Relaxed structures from a DFT study of the (102)[010] symmetric tilt grain boundary in rutile TiO2

They can include metastable forms and reference structures, such as a clean host or a free molecule. Learned potentials proposed many of the starting structures, and made any amorphous part.

One form of the boundary (84 O and 42 Ti atoms), relaxed in r2SCAN:
126
Lattice="4.5963 0 0 0 9.6553 0 2.1734 -0.4 29.6385" pbc="T T T"
Ti 2.298 0 0
O 3.189 3.967 0.279
O 0.892 8.34 0.442
Ti 4.54 2.614 0.606
O 3.701 6.617 1.003
O 1.415 1.319 1.115
Ti 2.328 5.279 1.433
O 3.179 9.239 1.687
O 0.892 3.968 1.812
Ti 4.547 7.941 2.245
O 3.739 2.215 2.379
O 1.403 6.619 2.542
Ti 2.236 0.882 2.765
O 3.176 4.849 3.078
O 0.852 9.297 3.257
Ti 4.551 3.592 3.377
O 3.717 7.488 3.838
O 1.503 2.264 3.908
Ti 2.218 6.386 4.26
O 3.148 0.411 4.502
O 0.835 4.923 4.636
O 3.814 3.068 5.219
Ti 4.73 8.988 5.168
O 1.433 7.628 5.272
Ti 2.405 1.799 5.467
O 3.075 5.597 5.9
O 0.742 0.782 6.023
Ti 4.719 4.391 6.217
O 1.568 3.239 6.588
O 3.915 8.322 6.815
O 2.715 1.054 7.402
Ti 3.234 6.638 7.356
O 4.915 5.838 7.559
Ti 1.007 2.069 7.968
O 4.198 3.308 8.149
O 1.97 7.833 8.242
Ti 3.273 9.332 8.425
O 2.58 5.357 8.79
O 4.873 0.625 8.94
Ti 1.016 6.6 9.284
O 1.899 2.562 9.492
O 4.18 7.707 9.548
Ti 3.351 3.958 9.697
O 2.54 -0.077 10.197
O 4.809 5.086 10.33
Ti 1.056 1.168 10.708
O 1.915 6.904 10.941
O 4.246 2.469 11.001
Ti 3.32 8.208 11.351
O 2.497 4.238 11.558
O 4.805 9.485 11.727
Ti 1.068 5.49 11.993
O 1.962 1.587 12.303
O 4.248 6.86 12.428
Ti 3.389 2.926 12.605
O 2.502 8.598 12.99
O 4.784 4.215 13.136
Ti 1.039 0.282 13.469
O 1.972 5.938 13.693
O 4.272 1.582 13.827
Ti 3.387 7.194 14.125
O 2.488 3.306 14.392
O 4.796 8.593 14.543
Ti 1.087 4.628 14.819
O 1.974 0.662 15.096
O 4.282 5.949 15.247
Ti 3.382 2.061 15.513
O 2.498 7.673 15.811
O 4.798 3.317 15.946
Ti 5.731 8.973 16.17
O 1.986 5.04 16.502
O 4.268 0.657 16.649
Ti 3.381 6.329 17.034
O 2.522 2.395 17.211
O 4.807 7.668 17.336
Ti 5.701 3.765 17.645
O 1.965 -0.23 17.912
O 4.273 5.018 18.081
Ti 3.45 1.048 18.287
O 2.523 6.786 18.638
O 4.854 2.351 18.697
Ti 5.714 8.088 18.93
O 1.961 4.17 19.309
O 4.23 9.332 19.441
Ti 3.419 5.298 19.942
O 2.59 1.549 20.091
O 4.871 6.694 20.147
Ti 5.753 2.655 20.354
O 1.897 8.631 20.699
O 4.189 3.898 20.849
Ti 3.497 -0.077 21.213
O 4.8 1.422 21.397
O 2.571 5.947 21.489
Ti 5.763 7.186 21.671
O 1.855 3.417 22.079
O 4.055 8.201 22.236
Ti 3.536 2.618 22.283
O 2.855 0.933 22.824
O 5.201 6.017 23.051
Ti 2.05 4.864 23.422
O 6.028 8.473 23.616
O 3.695 3.659 23.739
Ti 4.365 7.457 24.171
O 5.337 1.627 24.366
O 2.955 6.187 24.42
Ti 2.04 0.267 24.471
O 5.935 4.333 25.002
O 3.621 8.844 25.136
Ti 4.552 2.87 25.378
O 5.267 6.991 25.73
O 3.053 1.767 25.8
Ti 2.218 5.663 26.261
O 5.918 -0.042 26.382
O 3.593 4.407 26.56
Ti 4.534 8.373 26.873
O 5.366 2.636 27.096
O 3.03 7.04 27.259
Ti 2.223 1.314 27.393
O 5.877 5.287 27.826
O 3.591 0.017 27.952
Ti 4.442 3.976 28.206
O 5.355 7.937 28.524
O 3.068 2.638 28.635
Ti 2.229 6.641 29.032
O 5.878 0.915 29.197
O 3.581 5.289 29.36

One form of the boundary (88 O and 44 Ti atoms), relaxed in r2SCAN:
132
Lattice="4.5963 0 0 0 9.6553 0 2.2567 -4.3842 31.1242" pbc="T T T"
Ti 0 0 0
O 3.706 3.971 0.279
O 1.403 8.325 0.419
Ti 2.264 2.602 0.75
O 3.189 6.605 0.974
O 0.9 1.314 1.127
Ti 4.553 5.243 1.406
O 3.705 9.25 1.687
O 1.417 3.954 1.839
Ti 2.309 7.907 2.037
O 3.191 2.231 2.395
O 0.895 6.609 2.53
Ti 4.566 0.91 2.914
O 3.747 4.865 3.111
O 1.418 -0.412 3.223
Ti 2.28 3.545 3.512
O 3.184 7.487 3.785
O 0.872 2.261 3.968
Ti 4.698 6.206 4.22
O 3.722 0.457 4.501
O 1.504 4.927 4.618
Ti 2.351 8.802 4.786
O 3.147 3.082 5.204
O 0.849 7.585 5.351
Ti 4.685 2.032 5.806
O 3.813 5.742 5.932
O 1.48 0.584 6.03
Ti 2.479 4.509 6.281
O 3.143 8.311 6.606
O 0.77 3.379 6.656
Ti 4.675 7.215 7.112
O 1.532 5.924 7.227
Ti 2.353 0.081 7.508
O 3.771 1.376 7.465
O 0.713 -0.999 8.148
O 2.716 3.827 8.12
Ti 1.076 4.91 8.753
O 4.254 6.206 8.802
O 1.895 1.098 9.037
Ti 3.351 2.377 9.158
O 2.659 8.21 9.608
O 4.881 3.486 9.662
Ti 0.95 -0.311 9.992
O 1.947 5.412 10.234
O 4.212 0.917 10.334
Ti 3.339 6.864 10.454
O 2.577 2.756 10.918
O 4.876 7.912 11.065
Ti 1.065 3.986 11.469
O 1.922 0.099 11.651
O 4.3 5.287 11.767
Ti 3.304 1.387 12.062
O 2.552 7.092 12.296
O 4.84 2.663 12.481
Ti 1.103 -1.259 12.772
O 2.007 4.416 13.041
O 4.276 0.032 13.16
Ti 3.435 5.784 13.34
O 2.534 1.777 13.742
O 4.832 7.056 13.877
Ti 1.092 3.12 14.203
O 2.01 -0.876 14.432
O 4.319 4.418 14.579
Ti 3.44 0.406 14.888
O 2.532 6.142 15.138
O 4.835 1.772 15.281
Ti 1.128 -2.192 15.562
O 2.018 3.499 15.843
O 4.321 -0.871 15.987
Ti 3.413 4.865 16.236
O 2.534 0.853 16.545
O 4.843 6.147 16.692
Ti 5.761 2.151 16.921
O 2.021 -1.785 17.247
O 4.319 3.494 17.382
Ti 3.418 -0.513 17.785
O 2.577 5.239 17.964
O 4.846 0.855 18.083
Ti 5.75 6.53 18.352
O 2.013 2.608 18.643
O 4.301 -1.821 18.828
Ti 3.549 3.884 19.062
O 2.553 -0.015 19.358
O 4.931 5.172 19.473
Ti 5.788 1.285 19.656
O 1.977 -2.641 20.06
O 4.276 2.516 20.206
Ti 3.514 -1.593 20.67
O 2.641 4.354 20.79
O 4.906 -0.141 20.89
Ti 5.903 5.582 21.132
O 4.194 -2.939 21.516
O 1.972 1.785 21.463
Ti 3.502 2.894 21.967
O 4.958 4.173 22.087
O 2.599 -0.935 22.322
Ti 5.777 0.361 22.372
O 4.137 1.444 23.004
O 6.14 6.271 22.976
Ti 4.5 5.19 23.616
O 3.082 3.895 23.659
O 5.321 -0.653 23.897
Ti 2.178 -1.944 24.012
O 3.71 -3.039 24.518
O 6.083 1.892 24.468
Ti 4.374 0.762 24.843
O 5.373 4.687 25.094
O 3.04 -0.471 25.192
Ti 2.168 3.239 25.318
O 6.004 -2.314 25.773
O 3.706 2.189 25.92
Ti 4.502 -3.531 26.339
O 5.349 0.345 26.506
O 3.131 4.815 26.623
Ti 2.155 -0.935 26.905
O 5.981 3.01 27.156
O 3.669 -2.216 27.339
Ti 4.573 1.726 27.612
O 5.435 5.683 27.901
O 3.106 0.406 28.013
Ti 2.287 4.362 28.21
O 5.958 -1.338 28.594
O 3.662 3.04 28.729
Ti 4.544 -2.636 29.087
O 5.436 1.317 29.285
O 3.148 -3.979 29.437
Ti 2.3 0.028 29.718
O 5.953 3.957 29.997
O 3.664 -1.334 30.15
Ti 4.589 2.669 30.374
O 5.45 -3.054 30.705
O 3.147 1.3 30.845

One form of the boundary (88 O and 44 Ti atoms), relaxed in r2SCAN:
132
Lattice="4.5963 0 0 0 9.6553 0 -2.0695 -4.3724 30.9958" pbc="T T T"
Ti 0 4.828 0
O 0.889 8.792 0.28
O 3.192 3.503 0.432
Ti 2.317 7.446 0.647
O 1.411 1.784 0.987
O 3.704 6.14 1.136
Ti -0.01 0.372 1.418
O 0.89 4.423 1.692
O 3.177 8.784 1.814
Ti 2.255 3.109 2.132
O 1.402 7.046 2.379
O 3.716 1.784 2.535
Ti 0.014 5.777 2.854
O 0.859 0.039 3.093
O 3.182 4.428 3.24
Ti 2.313 8.291 3.509
O 1.422 2.668 3.796
O 3.72 7.085 3.928
Ti 0.023 1.418 4.13
O 0.862 5.319 4.541
O 3.119 0.085 4.582
Ti 2.333 4.181 4.924
O 1.432 7.92 5.183
O 3.764 2.739 5.335
Ti -0.092 6.671 5.827
O 0.794 0.887 5.993
O 3.152 5.414 5.972
Ti 2.245 -0.317 6.167
O 1.552 3.377 6.593
O 3.785 8.186 6.715
Ti -0.158 2.306 6.985
O 3.167 0.953 7.33
O 0.716 6.134 7.425
O 1.536 -1.061 7.978
Ti 1.456 4.506 8.002
Ti -0.193 -0.329 8.195
O -0.274 3.769 8.224
O 0.546 1.306 8.77
O 2.691 5.784 8.87
Ti 1.418 7.135 9.225
O 2.075 3.36 9.481
O -0.293 8.202 9.606
Ti 3.62 4.516 10.027
O 2.703 0.585 10.234
O 0.468 5.714 10.205
Ti 1.357 1.851 10.362
O 2.093 7.569 10.87
O -0.171 3.095 11.017
Ti 3.504 -0.666 11.28
O 2.739 4.917 11.616
O 0.396 0.49 11.653
Ti 1.233 6.236 12.1
O 2.134 2.263 12.268
O -0.163 7.494 12.406
Ti 3.541 3.49 12.686
O 2.674 -0.398 12.962
O 0.402 4.868 13.121
Ti 1.249 0.931 13.295
O 2.142 6.614 13.675
O -0.144 2.223 13.819
Ti 3.618 -1.739 14.097
O 2.68 3.961 14.388
O 0.375 -0.405 14.496
Ti 1.25 5.227 14.844
O 2.154 1.321 15.056
O -0.149 6.607 15.222
Ti -1.035 2.641 15.498
O 2.675 -1.324 15.774
O 0.373 3.962 15.94
Ti 1.277 0.056 16.152
O 2.152 5.688 16.499
O -0.153 1.321 16.608
Ti -1.091 7.022 16.899
O 2.67 3.059 17.177
O 0.385 -1.331 17.32
Ti 1.278 4.352 17.701
O 2.125 0.415 17.875
O -0.147 5.68 18.034
Ti -1.014 1.793 18.31
O 2.69 -2.211 18.59
O 0.392 3.02 18.728
Ti 1.294 -0.953 18.896
O 2.131 4.793 19.343
O -0.212 0.366 19.38
Ti -0.977 5.949 19.716
O 2.698 2.188 19.978
O 0.434 -2.286 20.126
Ti 1.17 3.431 20.633
O 2.059 -0.431 20.79
O -0.176 4.698 20.761
Ti -1.093 0.767 20.969
O 2.82 -2.919 21.39
O 0.452 1.923 21.515
Ti 1.109 -1.852 21.771
O -0.164 -0.501 22.125
O 1.981 3.977 22.226
O 2.801 1.514 22.772
Ti 2.72 5.612 22.801
Ti 1.07 0.776 22.993
O 0.991 6.344 23.018
O 1.811 -0.851 23.571
O -0.64 4.33 23.666
Ti 2.684 2.977 24.011
O -1.258 -2.903 24.28
O 0.975 1.906 24.402
Ti 0.281 5.6 24.829
O -0.625 -0.131 25.024
O 1.733 4.396 25.003
Ti 2.619 -1.388 25.168
O -1.237 2.544 25.66
O 1.094 -2.637 25.813
Ti 0.194 1.102 26.072
O -0.592 5.198 26.414
O 1.665 -0.037 26.455
Ti 2.504 3.865 26.866
O -1.193 -1.802 27.067
O 1.105 2.615 27.199
Ti 0.213 -3.008 27.487
O -0.656 0.855 27.756
O 1.668 5.243 27.903
Ti 2.512 -0.494 28.142
O -1.189 3.499 28.461
O 1.125 -1.763 28.617
Ti 0.272 2.174 28.864
O -0.65 -3.501 29.182
O 1.637 0.86 29.304
Ti 2.537 4.911 29.578
O -1.177 -0.857 29.86
O 1.116 3.499 30.009
Ti 0.209 -2.163 30.348
O -0.665 1.78 30.564
O 1.637 -3.509 30.716
